Relaxed structures from a DFT study of an adatom of Y on free-standing monolayer InSe

They can include metastable forms and reference structures, such as a clean host or a free molecule. Learned potentials proposed many of the starting structures, and made any amorphous part.

A slab (In72Se72Y, charge +2, net moment 1 μB), relaxed in rev-vdW-DF2:
145
Lattice="24.2958 0 0 -12.1479 21.0408 0 0 0 21" pbc="T T F"
Se 4.096 2.327 7.219
Se 16.15 2.327 7.221
Se 0.033 2.357 7.159
Se 20.214 2.356 7.159
Se -2.025 5.912 7.198
Se 2.038 5.892 7.22
Se 18.209 5.891 7.22
Se -4.052 9.373 7.247
Se 0.003 9.373 7.247
Se -2.024 12.866 7.249
Se 8.065 16.331 7.221
Se 12.181 16.331 7.221
Se -8.081 16.353 7.247
Se -4.043 16.363 7.249
Se -0.005 16.363 7.25
Se 4.033 16.354 7.247
Se -10.065 19.839 7.199
Se 6.017 19.84 7.201
Se 10.123 19.835 7.158
Se -6.054 19.864 7.247
Se 2.006 19.865 7.247
Se 8.109 2.337 7.25
Se 12.138 2.336 7.25
Se 10.124 5.846 7.252
Se 6.083 5.85 7.251
Se 14.164 5.85 7.252
Se 4.052 9.362 7.25
Se 8.099 9.352 7.252
Se 12.148 9.352 7.252
Se 16.194 9.362 7.25
Se 10.123 12.849 7.252
Se -6.07 12.861 7.251
Se 2.021 12.861 7.251
Se 6.067 12.852 7.25
Se 14.18 12.852 7.25
Se -2.024 19.869 7.251
In -2.025 3.541 8.324
In -12.119 21.024 8.325
In 8.07 21.025 8.328
In 2.078 3.538 8.418
In 18.17 3.538 8.418
In 10.123 17.475 8.418
In 8.114 0.002 8.545
In 12.134 0.002 8.545
In 6.109 3.521 8.539
In 10.123 3.515 8.547
In 14.138 3.521 8.54
In -4.065 7.05 8.52
In 0.016 7.05 8.52
In 4.079 7.038 8.539
In 8.11 7.021 8.546
In 12.137 7.021 8.546
In 16.168 7.038 8.54
In -6.082 10.533 8.545
In -2.025 10.54 8.542
In 2.033 10.533 8.545
In 6.081 10.517 8.547
In 10.123 10.508 8.546
In 14.166 10.517 8.547
In -8.092 14.015 8.545
In -4.046 14.03 8.546
In -0.003 14.03 8.546
In 4.043 14.015 8.545
In 8.093 13.991 8.54
In 12.154 13.991 8.54
In -10.1 17.503 8.52
In -6.057 17.525 8.542
In -2.024 17.532 8.546
In 2.008 17.525 8.542
In 6.051 17.503 8.521
In -8.059 21.038 8.52
In 4.011 21.038 8.521
In -2.027 3.668 11.135
In -12.01 20.959 11.135
In 7.961 20.962 11.139
In 2.263 3.645 11.234
In 17.985 3.645 11.235
In 10.123 17.261 11.235
In 4.095 0.003 11.331
In 16.152 0.003 11.332
In -4.073 7.053 11.331
In 0.025 7.053 11.331
In -2.024 10.537 11.35
In -10.102 17.494 11.331
In 6.053 17.494 11.332
In 8.113 0 11.354
In 12.134 0 11.354
In 6.131 3.523 11.353
In 10.123 3.515 11.357
In 14.116 3.523 11.353
In 8.113 7.022 11.356
In 12.134 7.022 11.356
In 4.091 7.055 11.353
In 16.156 7.055 11.353
In -6.08 10.534 11.354
In 2.031 10.534 11.354
In 6.081 10.517 11.357
In 10.124 10.505 11.356
In 14.166 10.517 11.357
In -8.091 14.016 11.354
In -4.046 14.03 11.355
In -0.003 14.03 11.355
In 4.042 14.016 11.354
In 8.085 13.971 11.353
In 12.163 13.971 11.353
In -6.06 17.527 11.35
In -2.024 17.531 11.355
In 2.011 17.527 11.351
Se -0.005 2.336 12.499
Se 20.253 2.336 12.507
Se 10.124 19.879 12.509
Se 4.067 2.339 12.639
Se 16.18 2.339 12.64
Se -2.024 5.836 12.613
Se 6.082 5.849 12.649
Se 14.166 5.85 12.65
Se 2.034 5.861 12.639
Se 18.213 5.861 12.639
Se -4.048 9.353 12.644
Se 0 9.353 12.644
Se -8.097 16.366 12.644
Se 4.048 16.366 12.645
Se 8.091 16.35 12.639
Se 12.157 16.35 12.639
Se -10.131 19.878 12.613
Se -6.074 19.872 12.644
Se 2.024 19.872 12.645
Se 6.082 19.877 12.614
Se 8.11 2.332 12.658
Se 12.137 2.332 12.659
Se 10.124 5.846 12.655
Se 4.049 9.365 12.658
Se 8.099 9.352 12.655
Se 12.148 9.352 12.655
Se 16.198 9.365 12.659
Se -6.069 12.861 12.653
Se -2.024 12.86 12.651
Se 2.021 12.861 12.653
Se 6.063 12.853 12.659
Se 10.124 12.85 12.65
Se 14.184 12.853 12.659
Se -4.048 16.365 12.651
Se -0.001 16.365 12.651
Se -2.025 19.867 12.653
Y 22.275 1.172 13.842

A slab (In72Se72Y, charge +1), relaxed in rev-vdW-DF2:
145
Lattice="24.2958 0 0 -12.1479 21.0408 0 0 0 21" pbc="T T F"
Se -9.954 19.774 7.165
Se 9.954 19.774 7.164
Se 0 2.391 7.407
Se 8.052 16.313 7.45
Se 12.149 16.331 7.426
Se 8.082 2.348 7.536
Se 12.147 2.34 7.533
Se 16.213 2.348 7.534
Se 6.068 5.832 7.535
Se 10.119 5.837 7.525
Se 14.176 5.837 7.525
Se 18.227 5.833 7.532
Se -4.031 9.33 7.526
Se 0 9.328 7.548
Se 4.031 9.33 7.527
Se 8.087 9.331 7.514
Se 12.148 9.33 7.499
Se 16.209 9.332 7.513
Se -6.053 12.83 7.488
Se -2.017 12.84 7.52
Se 2.017 12.84 7.521
Se 6.054 12.83 7.489
Se 10.114 12.828 7.465
Se 14.181 12.828 7.465
Se -8.052 16.313 7.451
Se -4.026 16.352 7.486
Se 0 16.361 7.509
Se 4.026 16.352 7.486
Se -6.044 19.874 7.496
Se -2.02 19.876 7.514
Se 2.02 19.876 7.513
Se 6.042 19.874 7.492
Se 3.996 2.374 7.616
Se 20.299 2.376 7.611
Se -2.008 5.791 7.675
Se 2.009 5.791 7.675
In 12.147 20.848 8.231
In -10.094 17.54 8.616
In 10.095 17.54 8.615
In 12.148 13.987 8.734
In -8.129 20.993 8.701
In 8.127 20.995 8.696
In 8.116 0.006 8.81
In 12.148 -0.001 8.814
In 16.181 0.006 8.809
In 10.121 3.507 8.822
In 14.173 3.507 8.821
In 18.216 3.518 8.848
In 4.072 7.015 8.849
In 8.098 7.003 8.819
In 12.148 7.004 8.809
In 16.197 7.004 8.817
In 20.224 7.015 8.847
In -6.062 10.504 8.799
In -2.021 10.512 8.829
In 2.021 10.512 8.829
In 6.063 10.504 8.8
In 10.122 10.499 8.783
In 14.173 10.499 8.782
In -4.044 14.018 8.789
In 0 14.025 8.806
In 4.045 14.018 8.789
In 8.088 13.985 8.761
In 16.209 13.984 8.761
In -6.051 17.516 8.756
In -2.02 17.533 8.797
In 2.02 17.533 8.796
In 6.052 17.517 8.755
In -1.927 3.434 8.927
In 1.926 3.434 8.929
In 6.079 3.517 8.851
In 0 7.038 8.91
In 0.016 0.278 10.959
In 10.139 17.46 11.438
In 14.16 17.459 11.44
In 4.082 0.029 11.525
In 20.213 0.034 11.52
In 12.148 13.972 11.54
In 8.113 0.013 11.614
In 12.149 0.002 11.622
In 16.185 0.013 11.613
In 10.124 3.51 11.631
In 14.171 3.511 11.63
In 8.107 7.015 11.628
In 12.148 7.01 11.616
In 16.188 7.015 11.627
In 4.097 7.07 11.643
In 20.198 7.071 11.641
In -6.081 10.538 11.607
In -2.028 10.542 11.639
In 2.029 10.543 11.639
In 6.081 10.538 11.608
In 10.126 10.508 11.591
In 14.17 10.508 11.59
In -4.054 14.039 11.597
In 0.001 14.042 11.612
In 4.055 14.04 11.597
In 8.101 14.01 11.566
In 16.196 14.007 11.565
In -6.069 17.531 11.56
In -2.026 17.541 11.605
In 2.027 17.541 11.604
In 6.071 17.533 11.558
In 6.088 3.54 11.656
In 18.206 3.542 11.653
In 0 7.08 11.706
In -1.94 3.532 11.787
In 1.936 3.53 11.789
Se -8.133 16.378 12.811
Se 8.135 16.381 12.811
Se 12.148 16.364 12.779
Se -10.093 19.814 12.828
Se 10.11 19.828 12.807
Se 4.035 2.305 12.905
Se 8.097 2.335 12.929
Se 12.148 2.336 12.917
Se 16.199 2.336 12.928
Se 20.257 2.308 12.903
Se 10.129 5.848 12.919
Se 14.167 5.848 12.918
Se -2.079 5.934 12.943
Se 2.078 5.934 12.945
Se -4.069 9.4 12.934
Se 4.069 9.4 12.935
Se 8.104 9.363 12.898
Se 12.148 9.356 12.893
Se 16.192 9.363 12.897
Se -6.087 12.881 12.889
Se -2.033 12.891 12.905
Se 2.034 12.891 12.905
Se 6.088 12.882 12.889
Se 10.129 12.861 12.866
Se 14.167 12.86 12.866
Se -4.067 16.38 12.884
Se 0.001 16.381 12.898
Se 4.069 16.382 12.884
Se -6.098 19.874 12.852
Se -2.028 19.872 12.909
Se 2.031 19.873 12.908
Se 6.103 19.876 12.851
Se 6.089 5.862 12.954
Se 18.207 5.863 12.952
Se 0 9.419 12.969
Se -0.004 2.992 13.624
Y 0.008 0.283 13.836

A slab (In72Se72Y, net moment 1 μB), relaxed in r2SCAN+rVV10:
145
Lattice="24.0428 0 0 -12.0214 20.8217 0 0 0 21" pbc="T T F"
Se -9.801 19.555 7.259
Se 0.003 2.502 7.382
Se 8.031 2.324 7.629
Se 6.025 5.797 7.635
Se -3.983 16.177 7.642
Se 9.96 19.649 7.589
Se -5.937 19.65 7.624
Se -1.968 19.659 7.637
Se 4.003 2.332 7.654
Se 12.039 2.316 7.668
Se 16.046 2.32 7.686
Se -2.013 5.773 7.72
Se 2.017 5.805 7.688
Se 10.03 5.795 7.656
Se 14.03 5.788 7.676
Se 18.031 5.766 7.689
Se -4.007 9.248 7.672
Se 0 9.259 7.662
Se 4.012 9.269 7.655
Se 8.021 9.269 7.672
Se 12.024 9.263 7.676
Se 16.027 9.254 7.685
Se -6.01 12.716 7.666
Se -1.998 12.716 7.671
Se 2.012 12.727 7.679
Se 6.014 12.737 7.679
Se 10.024 12.739 7.686
Se 14.009 12.737 7.685
Se -8.008 16.172 7.659
Se 0.018 16.192 7.674
Se 4.019 16.201 7.696
Se 2.026 19.659 7.668
Se 20.051 2.266 7.81
Se 8.018 16.21 7.758
Se 11.968 16.236 7.789
Se 6.058 19.678 7.821
In 0.218 0.083 8.412
In -8.025 20.766 8.784
In 8.06 0.01 8.905
In -1.923 3.43 8.949
In 1.95 3.454 8.89
In 6.031 3.483 8.903
In 10.027 3.478 8.924
In 8.023 6.948 8.929
In 12.026 6.949 8.945
In 4.037 6.961 8.93
In -6.006 10.41 8.95
In -2.002 10.405 8.948
In 2.006 10.409 8.943
In 6.01 10.422 8.944
In -8.012 13.875 8.945
In -4.004 13.875 8.937
In 0.003 13.878 8.947
In -5.993 17.333 8.902
In -1.995 17.351 8.927
In -10.01 17.458 8.868
In 0.02 20.816 8.933
In 16.017 0.015 8.976
In 14.036 3.475 8.953
In 18.026 3.472 8.999
In 16.03 6.939 8.958
In 20.019 6.944 8.963
In 0.002 6.958 8.952
In 10.022 10.424 8.953
In 14.023 10.42 8.955
In 4.012 13.885 8.964
In 8.016 13.877 8.976
In 12.016 13.885 8.987
In 6.002 17.33 9.031
In 2.013 17.353 8.962
In 9.989 17.451 9.066
In 8.119 20.772 9.086
In 11.949 19.882 10.906
In 4.046 0.019 11.589
In 8.045 0.012 11.684
In 15.949 0.015 11.747
In 1.965 3.434 11.696
In 6.038 3.494 11.685
In 10.019 3.48 11.709
In 14.021 3.479 11.739
In -0.004 6.946 11.731
In 4.026 6.95 11.707
In 8.018 6.944 11.715
In 12.021 6.948 11.729
In 16.024 6.942 11.745
In 20.009 6.954 11.741
In -6.009 10.411 11.735
In -2.006 10.403 11.735
In 1.998 10.4 11.73
In 5.999 10.406 11.728
In 10.017 10.415 11.739
In 14.021 10.417 11.741
In -4.01 13.878 11.723
In -0.006 13.874 11.731
In 16.033 13.862 11.727
In -10.004 17.335 11.677
In -5.998 17.341 11.684
In 1.995 17.348 11.749
In -2.008 17.351 11.713
In -0.015 20.817 11.718
In -1.978 3.445 11.751
In 18.002 3.475 11.78
In 3.998 13.873 11.751
In 7.998 13.859 11.754
In 12.004 13.864 11.769
In 5.99 17.315 11.81
In 10.023 17.509 11.898
In 8.02 20.748 11.909
Se 4.012 2.298 12.907
Se 2.025 5.77 12.949
Se -6.001 19.683 12.91
Se 8.013 2.317 12.977
Se 12.008 2.313 12.992
Se 16 2.32 13.049
Se 20.042 2.325 13.032
Se -2.024 5.793 12.982
Se 6.017 5.78 12.992
Se 10.016 5.785 12.996
Se 14.015 5.791 13.016
Se 18.021 5.794 13.041
Se 4.002 9.243 13.007
Se 8.009 9.248 12.999
Se -4.011 9.261 13.021
Se -0.003 9.25 13.017
Se 12.02 9.254 13.014
Se 16.028 9.259 13.012
Se -6.006 12.721 13.01
Se -2.012 12.72 13.004
Se 1.988 12.708 13.01
Se 5.991 12.698 13.026
Se 10.008 12.71 13.044
Se 14.03 12.726 13.027
Se -7.991 16.183 12.973
Se -4.01 16.197 12.99
Se -0.02 16.188 13.003
Se 12.055 16.212 13.009
Se -2.015 19.663 12.994
Se 1.95 19.659 13.033
Se 5.883 19.664 13.031
Se 7.989 16.129 13.05
Se 3.963 16.168 13.056
Se -9.798 19.608 13.086
Se 0.004 2.583 13.274
Se 9.413 19.399 13.741
Y 11.8 20.718 13.695

A slab (In72Se72Y, net moment 1 μB), relaxed in rev-vdW-DF2:
145
Lattice="24.2958 0 0 -12.1479 21.0408 0 0 0 21" pbc="T T F"
Se -9.933 19.755 7.143
Se 9.974 19.802 7.294
Se -0.008 2.422 7.354
Se 8.103 2.342 7.517
Se 12.16 2.336 7.545
Se 4.031 2.36 7.538
Se 6.074 5.844 7.521
Se 10.127 5.842 7.526
Se 14.18 5.835 7.547
Se -0.004 9.327 7.547
Se 4.038 9.336 7.527
Se 8.093 9.347 7.519
Se 12.151 9.339 7.515
Se 16.21 9.325 7.538
Se -6.055 12.823 7.513
Se -2.017 12.832 7.535
Se 2.017 12.841 7.53
Se 6.049 12.837 7.498
Se 10.125 12.848 7.479
Se 14.177 12.837 7.5
Se -8.052 16.311 7.462
Se -4.018 16.34 7.497
Se 8.02 16.332 7.47
Se 0.008 16.357 7.535
Se 4.028 16.364 7.516
Se 12.136 16.356 7.47
Se -6.022 19.861 7.482
Se -2.005 19.867 7.52
Se 2.039 19.868 7.539
Se 16.214 2.342 7.562
Se -2.025 5.788 7.634
Se 2.018 5.82 7.603
Se 18.234 5.804 7.576
Se -4.039 9.314 7.552
Se 20.275 2.259 7.742
Se 6.131 19.904 7.701
In -12.065 20.923 8.25
In -10.103 17.544 8.643
In -8.122 20.99 8.666
In 8.123 0.002 8.801
In 1.957 3.446 8.826
In 6.084 3.512 8.809
In 10.128 3.508 8.817
In 14.182 3.503 8.844
In 4.063 7.013 8.832
In 8.102 7.014 8.811
In 12.15 7.012 8.819
In 16.205 6.995 8.842
In -2.022 10.502 8.838
In 2.022 10.508 8.826
In 6.065 10.518 8.807
In 10.125 10.525 8.791
In 14.175 10.508 8.805
In 18.232 10.498 8.824
In -4.043 14.01 8.806
In 0.001 14.017 8.821
In 4.046 14.025 8.804
In 8.086 14.014 8.763
In 12.144 14.027 8.767
In 16.208 13.994 8.784
In -6.052 17.51 8.757
In -2.017 17.527 8.809
In 2.028 17.53 8.833
In 6.054 17.49 8.84
In 10.067 17.533 8.78
In 0.013 21.033 8.825
In 16.18 0.013 8.865
In -1.94 3.433 8.901
In 18.213 3.488 8.906
In -0.004 7.013 8.873
In 20.237 6.993 8.871
In 8.25 20.931 8.993
In 11.731 20.644 10.938
In 4.065 0.035 11.488
In 14.154 17.466 11.467
In 8.095 0.006 11.606
In 6.092 3.532 11.614
In 10.119 3.514 11.624
In 4.072 7.042 11.632
In 8.101 7.025 11.619
In 12.142 7.023 11.625
In -6.079 10.526 11.631
In -2.026 10.521 11.647
In 2.026 10.525 11.634
In 10.123 10.536 11.599
In 14.168 10.524 11.612
In 6.082 10.551 11.614
In -4.053 14.028 11.614
In 0.001 14.027 11.627
In 4.055 14.037 11.614
In 12.129 14.03 11.574
In 16.192 14.015 11.589
In 8.125 14.077 11.562
In -6.068 17.529 11.559
In -2.028 17.532 11.616
In 2.032 17.534 11.642
In 6.081 17.522 11.639
In -0.021 21.035 11.632
In 16.128 0.021 11.655
In -2.001 3.5 11.729
In 1.991 3.491 11.662
In 14.164 3.513 11.653
In 18.186 3.513 11.706
In -0.005 7.033 11.673
In 16.19 7.015 11.651
In 20.218 7.032 11.671
In 10.26 17.887 11.701
In 8.194 20.957 11.885
Se -10.164 19.87 12.738
Se -8.118 16.387 12.828
Se 8.205 16.422 12.804
Se -6.119 19.877 12.837
Se 4.053 2.308 12.866
Se 8.09 2.336 12.909
Se 12.129 2.335 12.921
Se 6.083 5.85 12.924
Se 2.054 5.857 12.908
Se 10.118 5.85 12.914
Se 14.155 5.856 12.932
Se -4.061 9.376 12.944
Se 4.065 9.376 12.921
Se 8.103 9.366 12.898
Se 12.139 9.365 12.903
Se 16.188 9.364 12.919
Se -6.085 12.873 12.905
Se -2.032 12.869 12.917
Se 2.032 12.865 12.912
Se 6.106 12.897 12.883
Se 10.119 12.875 12.879
Se 14.161 12.872 12.881
Se -4.067 16.373 12.892
Se -0.01 16.365 12.914
Se 4.05 16.354 12.933
Se 12.186 16.376 12.857
Se -2.055 19.868 12.913
Se 1.976 19.865 12.948
Se 5.97 19.864 12.92
Se 16.16 2.342 12.984
Se 20.242 2.355 12.985
Se -2.048 5.881 12.952
Se 18.203 5.861 12.977
Se 0.005 9.373 12.95
Se 0.008 2.647 13.295
Y 11.862 21.02 13.817
Se 9.509 19.675 13.857

A slab (In72Se72Y, charge -1), relaxed in rev-vdW-DF2:
145
Lattice="24.2958 0 0 -12.1479 21.0408 0 0 0 21" pbc="T T F"
Se 5.958 19.815 7.173
Se 10.314 19.811 7.167
Se 4.086 2.281 7.327
Se 1.981 5.894 7.324
Se 8.076 16.347 7.335
Se 12.224 16.335 7.343
Se 8.121 2.321 7.41
Se 12.171 2.336 7.423
Se 6.043 5.831 7.404
Se 10.105 5.841 7.399
Se 14.157 5.848 7.403
Se 4.024 9.335 7.435
Se 8.075 9.343 7.395
Se 12.141 9.355 7.395
Se 16.209 9.364 7.409
Se 2.019 12.844 7.44
Se 6.053 12.836 7.402
Se 10.121 12.855 7.376
Se 14.198 12.856 7.383
Se 4.051 16.35 7.435
Se -8.08 16.388 7.435
Se -4.023 16.359 7.444
Se 0.014 16.357 7.436
Se -6.049 19.864 7.438
Se -1.985 19.867 7.444
Se 16.263 2.378 7.541
Se 20.306 2.416 7.5
Se -4.053 9.33 7.484
Se -0.03 9.328 7.468
Se -2.017 12.841 7.462
Se -6.06 12.861 7.45
Se -10.142 19.943 7.502
Se 2.052 19.887 7.457
Se -0.057 2.395 7.602
Se 18.228 5.806 7.596
Se -2.066 5.75 7.668
In 8.146 20.861 8.277
In 10.16 17.537 8.524
In 6.097 17.583 8.635
In 4.074 0.023 8.74
In 12.172 0.012 8.737
In 6.044 3.469 8.663
In 10.126 3.505 8.696
In 14.168 3.531 8.726
In 2.13 3.571 8.725
In 3.982 6.967 8.692
In 8.064 6.999 8.682
In 12.125 7.017 8.686
In 16.154 7.038 8.718
In 2.004 10.5 8.732
In 6.051 10.5 8.703
In 10.102 10.518 8.671
In 14.171 10.529 8.68
In 18.219 10.521 8.742
In -8.1 14.045 8.707
In -4.035 14.027 8.74
In 0.008 14.021 8.735
In 4.05 14.011 8.718
In 8.088 14.024 8.654
In 12.162 14.023 8.655
In -6.05 17.539 8.729
In -2.003 17.53 8.734
In 2.035 17.533 8.719
In -10.119 17.581 8.701
In -4.029 21.034 8.716
In 4.125 21.023 8.702
In 0.024 6.98 8.766
In -2.03 10.506 8.769
In 24.23 0.026 8.889
In 18.313 3.457 8.893
In -4.056 7.032 8.861
In 22.28 3.432 9.064
In 20.625 0.283 10.964
In 10.123 17.443 11.328
In 12.211 0.019 11.544
In 16.315 0.058 11.527
In 1.871 3.138 11.522
In 6.047 3.472 11.473
In 10.102 3.508 11.501
In 14.098 3.557 11.524
In 3.928 6.868 11.506
In 8.045 7.002 11.486
In 12.093 7.033 11.493
In 16.078 7.137 11.504
In 2.012 10.497 11.539
In 6.025 10.467 11.509
In 10.084 10.523 11.476
In 14.136 10.573 11.485
In -4.026 14.029 11.545
In 0.026 14.03 11.542
In 4.073 14.046 11.523
In 8.071 13.997 11.46
In 12.15 14.034 11.459
In -8.111 14.068 11.514
In -6.046 17.53 11.534
In -1.986 17.533 11.541
In 2.068 17.55 11.52
In -10.15 17.611 11.508
In 6.18 17.637 11.466
In -3.995 21.035 11.523
In -0.009 6.927 11.571
In -2.018 10.505 11.577
In -6.093 10.552 11.553
In -8.016 21.034 11.557
In 0.278 0.57 11.747
In 18.138 3.603 11.727
In 20.208 7.06 11.655
In 21.956 3.341 11.967
Se 10.321 19.729 12.59
Se 10.113 12.867 12.749
Se 8.126 16.348 12.725
Se 12.126 16.358 12.732
Se 6.393 20.066 12.679
Se 4.11 2.316 12.839
Se 8.1 2.338 12.788
Se 12.114 2.357 12.827
Se 16.07 2.354 12.847
Se 1.952 5.601 12.787
Se 6.039 5.813 12.765
Se 10.08 5.854 12.78
Se 14.103 5.892 12.815
Se 18.047 6.036 12.847
Se 0.01 9.315 12.838
Se 4.014 9.258 12.783
Se 8.079 9.34 12.782
Se 12.115 9.379 12.767
Se 16.129 9.447 12.827
Se 6.075 12.824 12.789
Se -6.087 12.904 12.816
Se -1.997 12.867 12.838
Se 2.057 12.862 12.818
Se 14.15 12.891 12.789
Se -8.114 16.404 12.793
Se -4.013 16.365 12.829
Se 0.054 16.376 12.825
Se 4.146 16.432 12.76
Se -5.987 19.85 12.834
Se -10.053 19.908 12.849
Se -1.957 19.874 12.82
Se 2.133 19.893 12.796
Se -2.057 5.889 12.915
Se -4.077 9.429 12.894
Se 19.813 3.126 13.698
Y 20.865 0.613 13.833
Se -0.988 1.943 13.802
